Relaxed crystal structures

Ni3O2(O2)3 (R-3), relaxed in r2SCAN:
{"group": "R-3", "cell": {"a": 6.414, "c": 8.397}, "sites": [["Ni", "9d", 0.5, 0, 0.5], ["O", "6c", 0, 0, 0.1267], ["O", "18f", 0.0486, 0.4301, 0.023]]}
